Relaxed structures from a DFT study of these cases:
- a 2-atom Rh cluster on Ru(0001), with a quarter layer of O in hcp hollows (2×2)
- a single Rh adatom on Ru(0001), with a quarter layer of O in hcp hollows (2×2)
- a 3-atom Rh cluster on Ru(0001), with a quarter layer of O in hcp hollows (2×2)
- a 4-atom Rh cluster on Ru(0001), with a quarter layer of O in hcp hollows (2×2)
- a 5-atom Rh cluster on Ru(0001), with a quarter layer of O in hcp hollows (2×2)
- a 6-atom Rh cluster on Ru(0001), with a quarter layer of O in hcp hollows (2×2)

They can include metastable forms and reference structures, such as a clean host or a free molecule. Learned potentials proposed many of the starting structures, and made any amorphous part.

A slab (O4Rh6Ru64), relaxed in PBEsol with the first 32 atoms held:
74
Lattice="10.788 0 0 -5.394 9.3427 0 0 0 26" pbc="T T F"
Ru -0.004 1.56 2
Ru 2.693 1.56 2
Ru 5.39 1.56 2
Ru 8.087 1.56 2
Ru -1.353 3.896 2
Ru 1.344 3.896 2
Ru 4.041 3.896 2
Ru 6.738 3.896 2
Ru -2.701 6.231 2
Ru -0.004 6.231 2
Ru 2.693 6.231 2
Ru 5.39 6.231 2
Ru -4.05 8.567 2
Ru -1.353 8.567 2
Ru 1.344 8.567 2
Ru 4.041 8.567 2
Ru 1.344 0.781 4.126
Ru 4.041 0.781 4.126
Ru 6.738 0.781 4.126
Ru 9.435 0.781 4.126
Ru -0.004 3.117 4.126
Ru 2.693 3.117 4.126
Ru 5.39 3.117 4.126
Ru 8.087 3.117 4.126
Ru -1.353 5.453 4.126
Ru 1.344 5.453 4.126
Ru 4.041 5.453 4.126
Ru 6.738 5.453 4.126
Ru -2.701 7.788 4.126
Ru -0.004 7.788 4.126
Ru 2.693 7.788 4.126
Ru 5.39 7.788 4.126
Ru -0.004 1.56 6.216
Ru 5.39 1.568 6.212
Ru 4.059 3.905 6.241
Ru 6.721 3.905 6.241
Ru -2.709 6.227 6.212
Ru 2.7 6.227 6.212
Ru 5.39 6.211 6.242
Ru 2.686 1.541 6.25
Ru 8.094 1.541 6.25
Ru -1.333 3.898 6.25
Ru 1.325 3.898 6.25
Ru -0.004 6.216 6.251
Ru -4.037 8.582 6.25
Ru -1.366 8.574 6.251
Ru 1.358 8.574 6.251
Ru 4.029 8.582 6.25
Ru 2.69 3.115 8.265
Ru 8.089 3.115 8.265
Ru 5.39 3.222 8.319
Ru 4.132 5.4 8.319
Ru 6.647 5.4 8.319
Ru 5.39 7.791 8.265
Ru 1.41 0.743 8.386
Ru 9.37 0.743 8.386
Ru 3.96 0.766 8.371
Ru 6.819 0.766 8.371
Ru -0.004 3.193 8.386
Ru -1.299 5.39 8.371
Ru 1.291 5.39 8.371
Ru -0.004 7.788 8.355
Ru -2.729 7.866 8.371
Ru 2.72 7.866 8.371
O -0.004 1.56 9.546
O 5.39 1.722 9.572
O -2.842 6.15 9.573
O 2.833 6.15 9.573
Rh -0.004 4.796 10.493
Rh -1.245 7.072 10.517
Rh 1.237 7.072 10.517
Rh -0.004 9.221 10.517
Rh -2.595 9.284 10.493
Rh 2.587 9.284 10.493

A slab (O4Rh6Ru64), relaxed in RPBE with the first 32 atoms held:
74
Lattice="10.788 0 0 -5.394 9.3427 0 0 0 26" pbc="T T F"
Ru -0.004 1.56 2
Ru 2.693 1.56 2
Ru 5.39 1.56 2
Ru 8.087 1.56 2
Ru -1.353 3.896 2
Ru 1.344 3.896 2
Ru 4.041 3.896 2
Ru 6.738 3.896 2
Ru -2.701 6.231 2
Ru -0.004 6.231 2
Ru 2.693 6.231 2
Ru 5.39 6.231 2
Ru -4.05 8.567 2
Ru -1.353 8.567 2
Ru 1.344 8.567 2
Ru 4.041 8.567 2
Ru 1.344 0.781 4.126
Ru 4.041 0.781 4.126
Ru 6.738 0.781 4.126
Ru 9.435 0.781 4.126
Ru -0.004 3.117 4.126
Ru 2.693 3.117 4.126
Ru 5.39 3.117 4.126
Ru 8.087 3.117 4.126
Ru -1.353 5.453 4.126
Ru 1.344 5.453 4.126
Ru 4.041 5.453 4.126
Ru 6.738 5.453 4.126
Ru -2.701 7.788 4.126
Ru -0.004 7.788 4.126
Ru 2.693 7.788 4.126
Ru 5.39 7.788 4.126
Ru 2.7 1.54 6.308
Ru 8.079 1.541 6.321
Ru 0.004 1.559 6.26
Ru 5.388 1.558 6.259
Ru -1.347 3.899 6.296
Ru 1.326 3.903 6.288
Ru 4.061 3.899 6.306
Ru 6.718 3.898 6.322
Ru -2.698 6.238 6.261
Ru -0.007 6.212 6.288
Ru 2.687 6.228 6.26
Ru 5.39 6.218 6.324
Ru -4.035 8.575 6.338
Ru -1.366 8.583 6.308
Ru 1.358 8.582 6.306
Ru 4.031 8.574 6.324
Ru 2.69 3.118 8.346
Ru -0.005 7.785 8.346
Ru 8.089 3.118 8.372
Ru -0.008 3.206 8.413
Ru -1.278 5.405 8.413
Ru 1.252 5.399 8.396
Ru 5.406 7.798 8.447
Ru 3.979 0.745 8.451
Ru 6.801 0.744 8.504
Ru 1.422 0.77 8.491
Ru 9.37 0.771 8.508
Ru 5.388 3.19 8.504
Ru 4.08 5.389 8.501
Ru 6.697 5.401 8.508
Ru -2.672 7.862 8.492
Ru 2.657 7.854 8.501
O 5.348 1.535 9.681
O 2.501 6.12 9.735
O 0.121 1.747 9.783
O -2.476 6.247 9.784
Rh 5.39 4.747 10.667
Rh 4.097 7.042 10.682
Rh 6.698 7.055 10.728
Rh 2.755 9.309 10.667
Rh 5.409 9.287 10.728
Rh 5.345 7.761 12.711

A slab (O4Rh6Ru64), relaxed in PBEsol with the first 32 atoms held:
74
Lattice="10.788 0 0 -5.394 9.3427 0 0 0 26" pbc="T T F"
Ru -0.004 1.56 2
Ru 2.693 1.56 2
Ru 5.39 1.56 2
Ru 8.087 1.56 2
Ru -1.353 3.896 2
Ru 1.344 3.896 2
Ru 4.041 3.896 2
Ru 6.738 3.896 2
Ru -2.701 6.231 2
Ru -0.004 6.231 2
Ru 2.693 6.231 2
Ru 5.39 6.231 2
Ru -4.05 8.567 2
Ru -1.353 8.567 2
Ru 1.344 8.567 2
Ru 4.041 8.567 2
Ru 1.344 0.781 4.126
Ru 4.041 0.781 4.126
Ru 6.738 0.781 4.126
Ru 9.435 0.781 4.126
Ru -0.004 3.117 4.126
Ru 2.693 3.117 4.126
Ru 5.39 3.117 4.126
Ru 8.087 3.117 4.126
Ru -1.353 5.453 4.126
Ru 1.344 5.453 4.126
Ru 4.041 5.453 4.126
Ru 6.738 5.453 4.126
Ru -2.701 7.788 4.126
Ru -0.004 7.788 4.126
Ru 2.693 7.788 4.126
Ru 5.39 7.788 4.126
Ru 0.006 1.562 6.214
Ru 5.388 1.559 6.215
Ru -1.344 3.901 6.243
Ru 1.324 3.905 6.237
Ru 4.062 3.897 6.245
Ru -2.694 6.239 6.214
Ru -0.007 6.209 6.237
Ru 2.682 6.225 6.213
Ru 1.356 8.584 6.245
Ru 2.701 1.541 6.251
Ru 8.078 1.541 6.26
Ru 6.717 3.897 6.26
Ru 5.393 6.213 6.25
Ru -4.027 8.58 6.268
Ru -1.365 8.584 6.251
Ru 4.027 8.578 6.25
Ru 3.975 0.743 8.346
Ru 2.69 3.118 8.253
Ru 8.088 3.117 8.276
Ru -0.01 3.211 8.318
Ru -1.274 5.4 8.318
Ru 1.242 5.394 8.306
Ru -0.005 7.785 8.254
Ru 5.408 7.798 8.317
Ru 6.815 0.737 8.393
Ru 1.426 0.763 8.38
Ru 9.364 0.767 8.386
Ru 5.39 3.205 8.393
Ru 4.089 5.383 8.372
Ru 6.69 5.397 8.386
Ru -2.676 7.868 8.38
Ru 2.656 7.864 8.372
O 5.357 1.541 9.506
O 0.074 1.698 9.597
O 2.53 6.137 9.557
O -2.542 6.23 9.597
Rh 5.38 4.803 10.504
Rh 4.097 7.042 10.474
Rh 6.674 7.061 10.531
Rh 2.8 9.272 10.504
Rh 5.402 9.263 10.531
Rh 5.318 7.747 12.456
